Relaxed structures from a DFT study of CH3CH2CHCH2 adsorbed on Si-terminated PtSi(011) (axes b < a < c)

They can include metastable forms and reference structures, such as a clean host or a free molecule. Learned potentials proposed many of the starting structures, and made any amorphous part.

A slab (C4H8Pt48Si48), relaxed in rev-vdW-DF2 with the first 48 atoms held:
108
Lattice="13.2958 0 0 -5.9615 11.8844 0 0 0 25" pbc="T T F"
Si 6.135 1.099 6
Si 12.101 1.52 6
Si 1.321 4.07 6
Si 7.286 4.491 6
Si -3.494 7.041 6
Si 2.472 7.462 6
Si 4.988 10.012 6
Si -2.342 10.433 6
Pt 3.877 0.831 6.859
Pt 8.06 2.352 6.859
Pt -0.938 3.802 6.859
Pt 3.245 5.323 6.859
Pt 7.544 6.773 6.859
Pt -1.569 8.294 6.859
Pt 2.729 9.744 6.859
Pt 6.912 11.265 6.859
Pt 10.164 0.376 7.21
Pt 1.167 1.826 7.21
Pt 5.35 3.347 7.21
Pt 9.648 4.797 7.21
Pt 0.535 6.318 7.21
Pt 4.834 7.768 7.21
Pt -4.279 9.289 7.21
Pt 0.019 10.739 7.21
Si 7.906 0.108 8.069
Si 10.422 2.658 8.069
Si 3.091 3.079 8.069
Si 5.607 5.629 8.069
Si -1.723 6.051 8.069
Si 0.793 8.601 8.069
Si 6.758 9.022 8.069
Si -4.021 11.572 8.069
Si 4.608 0.151 9.099
Si 7.124 2.701 9.099
Si -0.206 3.122 9.099
Si 2.31 5.672 9.099
Si 8.275 6.093 9.099
Si -2.505 8.643 9.099
Si 3.461 9.065 9.099
Si 5.977 11.615 9.099
Pt 0.567 0.984 9.958
Pt 4.866 2.433 9.958
Pt 9.049 3.955 9.958
Pt 0.051 5.405 9.958
Pt 4.234 6.926 9.958
Pt 8.533 8.376 9.958
Pt -0.58 9.897 9.958
Pt 3.719 11.347 9.958
Pt -2.685 6.452 10.226
Pt 6.959 0.477 10.276
Pt 11.164 1.949 10.261
Pt 2.144 3.44 10.259
Pt 6.358 4.932 10.261
Pt 1.542 7.899 10.293
Pt 5.804 9.388 10.266
Pt -3.27 10.878 10.265
Si -1.952 4.28 10.983
Si 2.856 1.294 11.112
Si 4.126 4.611 11.128
Si 6.5 7.241 11.114
Si -0.683 7.58 11.144
Si 1.695 10.212 11.13
Si 7.797 10.544 11.124
Si 8.94 1.63 11.164
Si -0.436 1.157 12.264
Si 5.56 1.649 12.302
Si 8.014 4.181 12.308
Si 0.712 4.602 12.291
Si 3.174 7.159 12.309
Si 9.187 7.599 12.271
Si -1.565 10.128 12.296
Si 4.355 10.558 12.307
Pt 10.019 5.39 12.851
Pt 1.544 2.402 13.016
Pt -1.234 3.333 12.997
Pt 5.181 8.366 13.032
Pt -3.898 9.883 13.05
Pt 10.508 0.96 13.127
Pt 5.709 3.949 13.07
Pt 0.408 11.365 13.061
Pt 3.586 0.412 13.191
Pt 3.008 4.865 13.211
Pt 7.225 6.371 13.191
Pt 0.84 6.842 13.179
Pt -1.789 7.835 13.229
Pt 2.386 9.311 13.218
Pt 6.679 10.794 13.208
Pt 7.882 1.949 13.301
Si -1.207 5.567 14.147
Si 1.302 0.154 14.158
Si 3.792 2.697 14.157
Si 9.921 3.252 14.152
Si 4.942 6.126 14.162
Si 7.47 8.647 14.163
Si 0.114 9.092 14.181
Si 2.66 11.613 14.18
C 10.306 4.04 15.874
C -1.642 4.839 15.912
H -0.827 4.127 16.14
H 9.47 4.719 16.112
H 0.198 6.917 16.406
H 10.329 3.26 16.654
H -2.345 6.746 16.669
C -1.667 5.934 16.991
C -0.28 6.49 17.303
H 0.385 5.698 17.683
H -2.11 5.512 17.911
H -0.331 7.285 18.061

A slab (C4H8Pt48Si48), relaxed in rev-vdW-DF2 with the first 48 atoms held:
108
Lattice="13.2958 0 0 -5.9615 11.8844 0 0 0 25" pbc="T T F"
Si 6.135 1.099 6
Si 12.101 1.52 6
Si 1.321 4.07 6
Si 7.286 4.491 6
Si -3.494 7.041 6
Si 2.472 7.462 6
Si 4.988 10.012 6
Si -2.342 10.433 6
Pt 3.877 0.831 6.859
Pt 8.06 2.352 6.859
Pt -0.938 3.802 6.859
Pt 3.245 5.323 6.859
Pt 7.544 6.773 6.859
Pt -1.569 8.294 6.859
Pt 2.729 9.744 6.859
Pt 6.912 11.265 6.859
Pt 10.164 0.376 7.21
Pt 1.167 1.826 7.21
Pt 5.35 3.347 7.21
Pt 9.648 4.797 7.21
Pt 0.535 6.318 7.21
Pt 4.834 7.768 7.21
Pt -4.279 9.289 7.21
Pt 0.019 10.739 7.21
Si 7.906 0.108 8.069
Si 10.422 2.658 8.069
Si 3.091 3.079 8.069
Si 5.607 5.629 8.069
Si -1.723 6.051 8.069
Si 0.793 8.601 8.069
Si 6.758 9.022 8.069
Si -4.021 11.572 8.069
Si 4.608 0.151 9.099
Si 7.124 2.701 9.099
Si -0.206 3.122 9.099
Si 2.31 5.672 9.099
Si 8.275 6.093 9.099
Si -2.505 8.643 9.099
Si 3.461 9.065 9.099
Si 5.977 11.615 9.099
Pt 0.567 0.984 9.958
Pt 4.866 2.433 9.958
Pt 9.049 3.955 9.958
Pt 0.051 5.405 9.958
Pt 4.234 6.926 9.958
Pt 8.533 8.376 9.958
Pt -0.58 9.897 9.958
Pt 3.719 11.347 9.958
Pt -3.231 10.89 10.231
Pt 6.948 0.47 10.265
Pt 11.168 1.973 10.259
Pt 2.129 3.435 10.295
Pt 6.361 4.948 10.278
Pt -2.682 6.409 10.259
Pt 1.549 7.912 10.265
Pt 5.79 9.367 10.259
Si 7.794 10.572 10.981
Si 2.841 1.303 11.142
Si 8.931 1.648 11.112
Si -1.969 4.269 11.126
Si 4.128 4.609 11.132
Si -0.682 7.571 11.113
Si 1.687 10.212 11.124
Si 6.503 7.238 11.163
Si -0.448 1.217 12.29
Si 5.512 1.659 12.297
Si 8.03 4.224 12.301
Si 0.733 4.562 12.31
Si 3.243 7.143 12.307
Si 9.196 7.553 12.306
Si -1.57 10.134 12.27
Si 4.321 10.529 12.264
Pt -3.918 9.884 12.86
Pt 10.507 0.974 13.016
Pt 0.913 6.898 13.032
Pt 6.623 10.791 12.99
Pt 0.377 11.346 13.048
Pt 5.73 3.975 13.065
Pt 10.024 5.387 13.062
Pt 5.202 8.34 13.128
Pt 3.565 0.43 13.226
Pt 7.813 1.906 13.191
Pt 1.497 2.332 13.187
Pt -1.241 3.385 13.211
Pt 3.008 4.823 13.218
Pt -1.788 7.829 13.188
Pt 2.411 9.325 13.208
Pt 7.26 6.434 13.296
Si -4.683 11.822 14.138
Si 3.827 2.695 14.188
Si 9.764 3.116 14.156
Si -0.984 5.68 14.163
Si 4.944 6.101 14.181
Si 7.51 8.855 14.168
Si 0.138 9.068 14.165
Si 2.645 11.633 14.157
H 8.902 6.864 15.844
H -3.215 9.108 15.892
C 7.964 9.571 15.938
C -5.195 11.135 15.876
H 7.146 11.615 16.142
C -4.084 8.913 16.547
H 7.091 9.334 16.575
H -4.448 11.46 16.621
C 9.061 7.414 16.787
H -3.332 6.996 17.256
H 8.204 7.2 17.444
H -3.864 9.416 17.506

A slab (C4H8Pt48Si48), relaxed in rev-vdW-DF2 with the first 48 atoms held:
108
Lattice="13.2958 0 0 -5.9615 11.8844 0 0 0 25" pbc="T T F"
Si 6.135 1.099 6
Si 12.101 1.52 6
Si 1.321 4.07 6
Si 7.286 4.491 6
Si -3.494 7.041 6
Si 2.472 7.462 6
Si 4.988 10.012 6
Si -2.342 10.433 6
Pt 3.877 0.831 6.859
Pt 8.06 2.352 6.859
Pt -0.938 3.802 6.859
Pt 3.245 5.323 6.859
Pt 7.544 6.773 6.859
Pt -1.569 8.294 6.859
Pt 2.729 9.744 6.859
Pt 6.912 11.265 6.859
Pt 10.164 0.376 7.21
Pt 1.167 1.826 7.21
Pt 5.35 3.347 7.21
Pt 9.648 4.797 7.21
Pt 0.535 6.318 7.21
Pt 4.834 7.768 7.21
Pt -4.279 9.289 7.21
Pt 0.019 10.739 7.21
Si 7.906 0.108 8.069
Si 10.422 2.658 8.069
Si 3.091 3.079 8.069
Si 5.607 5.629 8.069
Si -1.723 6.051 8.069
Si 0.793 8.601 8.069
Si 6.758 9.022 8.069
Si -4.021 11.572 8.069
Si 4.608 0.151 9.099
Si 7.124 2.701 9.099
Si -0.206 3.122 9.099
Si 2.31 5.672 9.099
Si 8.275 6.093 9.099
Si -2.505 8.643 9.099
Si 3.461 9.065 9.099
Si 5.977 11.615 9.099
Pt 0.567 0.984 9.958
Pt 4.866 2.433 9.958
Pt 9.049 3.955 9.958
Pt 0.051 5.405 9.958
Pt 4.234 6.926 9.958
Pt 8.533 8.376 9.958
Pt -0.58 9.897 9.958
Pt 3.719 11.347 9.958
Pt 5.795 9.422 10.224
Pt 6.951 0.474 10.265
Pt 11.173 1.965 10.264
Pt 2.144 3.447 10.277
Pt 6.35 4.919 10.26
Pt -2.67 6.411 10.259
Pt 1.543 7.903 10.261
Pt -3.271 10.87 10.295
Si 6.531 7.251 10.98
Si 2.842 1.299 11.131
Si 8.944 1.631 11.124
Si -1.958 4.266 11.112
Si -0.69 7.582 11.128
Si 1.685 10.212 11.116
Si 7.8 10.551 11.138
Si 4.125 4.602 11.164
Si -0.415 1.217 12.296
Si 5.504 1.645 12.306
Si 8.046 4.128 12.265
Si 0.747 4.619 12.303
Si 3.195 7.15 12.309
Si 9.194 7.576 12.293
Si -1.642 10.13 12.311
Si 4.37 10.57 12.269
Pt 5.2 8.358 12.845
Pt 10.547 0.969 13.046
Pt 10.025 5.374 13.015
Pt 7.249 6.306 12.996
Pt 0.368 11.337 13.031
Pt 1.557 2.451 13.063
Pt 5.695 3.932 13.123
Pt 0.893 6.92 13.071
Pt 3.536 0.397 13.217
Pt 7.827 1.88 13.208
Pt -1.228 3.383 13.191
Pt -1.807 7.838 13.213
Pt 2.411 9.341 13.193
Pt -3.977 9.813 13.192
Pt 6.692 10.806 13.216
Pt 3.068 4.92 13.303
Si 7.263 8.542 14.143
Si 1.267 0.174 14.188
Si 3.81 2.699 14.179
Si 9.784 3.123 14.158
Si -1.024 5.668 14.156
Si 5.11 6.222 14.153
Si 0.128 9.098 14.164
Si 2.656 11.619 14.166
C 5.516 6.974 15.885
C 6.838 7.816 15.911
H 5.883 10.545 15.979
H 7.671 7.116 16.104
H 4.658 7.605 16.167
H 5.588 6.165 16.632
H 4.763 9.564 16.941
C 5.784 9.972 16.916
C 6.846 8.88 17.029
H 7.847 9.347 17.051
H 5.875 10.686 17.747
H 6.733 8.36 17.997

A slab (C4H8Pt48Si48), relaxed in rev-vdW-DF2 with the first 48 atoms held:
108
Lattice="13.2958 0 0 -5.9615 11.8844 0 0 0 25" pbc="T T F"
Si 6.135 1.099 6
Si 12.101 1.52 6
Si 1.321 4.07 6
Si 7.286 4.491 6
Si -3.494 7.041 6
Si 2.472 7.462 6
Si 4.988 10.012 6
Si -2.342 10.433 6
Pt 3.877 0.831 6.859
Pt 8.06 2.352 6.859
Pt -0.938 3.802 6.859
Pt 3.245 5.323 6.859
Pt 7.544 6.773 6.859
Pt -1.569 8.294 6.859
Pt 2.729 9.744 6.859
Pt 6.912 11.265 6.859
Pt 10.164 0.376 7.21
Pt 1.167 1.826 7.21
Pt 5.35 3.347 7.21
Pt 9.648 4.797 7.21
Pt 0.535 6.318 7.21
Pt 4.834 7.768 7.21
Pt -4.279 9.289 7.21
Pt 0.019 10.739 7.21
Si 7.906 0.108 8.069
Si 10.422 2.658 8.069
Si 3.091 3.079 8.069
Si 5.607 5.629 8.069
Si -1.723 6.051 8.069
Si 0.793 8.601 8.069
Si 6.758 9.022 8.069
Si -4.021 11.572 8.069
Si 4.608 0.151 9.099
Si 7.124 2.701 9.099
Si -0.206 3.122 9.099
Si 2.31 5.672 9.099
Si 8.275 6.093 9.099
Si -2.505 8.643 9.099
Si 3.461 9.065 9.099
Si 5.977 11.615 9.099
Pt 0.567 0.984 9.958
Pt 4.866 2.433 9.958
Pt 9.049 3.955 9.958
Pt 0.051 5.405 9.958
Pt 4.234 6.926 9.958
Pt 8.533 8.376 9.958
Pt -0.58 9.897 9.958
Pt 3.719 11.347 9.958
Pt 11.212 1.978 10.224
Pt 6.938 0.454 10.262
Pt 2.134 3.441 10.264
Pt 6.354 4.945 10.259
Pt -2.686 6.406 10.295
Pt 1.547 7.919 10.277
Pt 5.799 9.38 10.261
Pt -3.266 10.883 10.265
Si 8.942 1.661 10.981
Si 2.836 1.298 11.124
Si -1.973 4.274 11.139
Si 4.116 4.62 11.112
Si 6.512 7.24 11.128
Si -0.687 7.58 11.132
Si 7.799 10.541 11.114
Si 1.69 10.207 11.166
Si -0.419 1.218 12.27
Si 5.469 1.614 12.264
Si 8.034 4.186 12.29
Si 0.699 4.63 12.297
Si 3.219 7.197 12.303
Si 9.217 7.531 12.31
Si -1.57 10.112 12.307
Si 4.384 10.521 12.309
Pt 10.529 0.97 12.845
Pt 7.771 1.877 12.994
Pt 1.526 2.433 13.048
Pt 5.694 3.943 13.015
Pt -3.9 9.867 13.032
Pt 0.919 6.947 13.065
Pt 5.211 8.358 13.07
Pt 0.387 11.308 13.127
Pt 3.559 0.411 13.208
Pt -1.249 3.398 13.22
Pt 3 4.877 13.191
Pt 9.979 5.301 13.187
Pt 7.242 6.355 13.211
Pt -1.804 7.793 13.219
Pt 6.696 10.799 13.192
Pt 2.449 9.408 13.305
Si 9.757 2.9 14.132
Si 1.286 0.155 14.165
Si 3.793 2.718 14.157
Si -0.988 5.662 14.187
Si 4.95 6.084 14.156
Si 7.502 8.649 14.162
Si 0.131 9.07 14.179
Si 2.7 11.821 14.158
C 9.178 0.638 15.886
C 9.362 2.196 15.908
H 10.132 0.154 16.157
H 8.399 2.654 16.198
H 8.43 0.337 16.639
H 11.414 2.188 16.604
H 10.588 3.733 16.815
C 10.45 2.641 16.902
C 10.133 2.287 18.355
H 10.057 1.199 18.5
H 9.179 2.737 18.669
H 10.919 2.658 19.027
